Relaxed structures: Im-3m Na(111) on Fm-3m VH2(111)

1 cell of Na(111) on 4 of VH2(111), with [01-1] along [10-1]; the film is strained by +0.0% and +0.0% in the plane and +0.4% along its normal. The learned potential PET-MAD placed the film on the substrate, for up to three pairs of terminations. DFT then relaxed up to 6 Å on each side of the interface, with the rest of the substrate held and the rest of the film rigid, and the same atoms of each slab alone.

The interface (H32Na10V16), relaxed in r2SCAN+rVV10:
58
Lattice="5.9139 0 0 -2.9569 5.1216 0 0 0 33.6" pbc="T T F"
H 0 1.697 6.551
H 2.957 1.697 6.551
H -1.478 4.258 6.551
H 1.479 4.258 6.551
V 1.48 2.552 7.32
V 4.436 2.552 7.32
V 0.001 5.113 7.32
V 2.958 5.113 7.32
H 1.477 0.845 7.846
H 4.434 0.845 7.846
H -0.001 3.406 7.846
H 2.956 3.406 7.846
H 1.477 2.558 9.06
H 4.434 2.558 9.06
H -0.002 5.119 9.06
H 2.955 5.119 9.06
V 1.476 0.853 9.668
V 4.433 0.853 9.668
V -0.002 3.413 9.668
V 2.954 3.413 9.668
H -0.002 1.705 10.259
H 2.954 1.705 10.259
H -1.481 4.265 10.259
H 1.476 4.265 10.259
H 1.477 0.852 11.477
H 4.434 0.853 11.478
H -0.003 3.412 11.478
H 2.957 3.412 11.479
V -0.004 1.706 12.078
V 2.96 1.707 12.077
V -1.479 4.261 12.077
V 1.478 4.265 12.072
H 1.477 2.559 12.665
H 4.434 2.559 12.709
H -0.001 5.119 12.663
H 2.955 5.119 12.665
H -0.017 1.714 13.902
H 2.962 1.715 13.901
H -1.485 4.256 13.901
H 1.473 4.268 13.878
V 2.95 0.002 14.424
V 5.907 0.002 14.426
V 1.471 2.562 14.427
V 4.429 2.562 14.493
H 1.472 0.855 15.18
H 4.428 0.825 15.258
H 0.019 3.431 15.258
H 2.925 3.431 15.259
Na 1.476 4.269 17.06
Na 1.478 0.852 17.421
Na 4.433 2.557 18.623
Na 1.472 4.255 20.3
Na 1.476 0.838 21.111
Na 4.428 2.547 22.474
Na 1.471 4.254 23.725
Na 1.47 0.842 25.024
Na 4.425 2.551 26.012
Na 1.475 4.264 27.203

The strained slab of Im-3m Na(111) alone (Na10), relaxed in r2SCAN+rVV10:
10
Lattice="5.9139 0 0 -2.9569 5.1216 0 0 0 24" pbc="T T F"
Na 1.503 4.268 6.713
Na 1.514 0.862 7.994
Na -1.445 2.566 8.894
Na 1.493 4.253 10.229
Na 1.475 0.832 11.523
Na 4.425 2.546 12.558
Na 1.467 4.253 13.809
Na 1.467 0.841 15.109
Na 4.422 2.55 16.096
Na 1.471 4.263 17.287
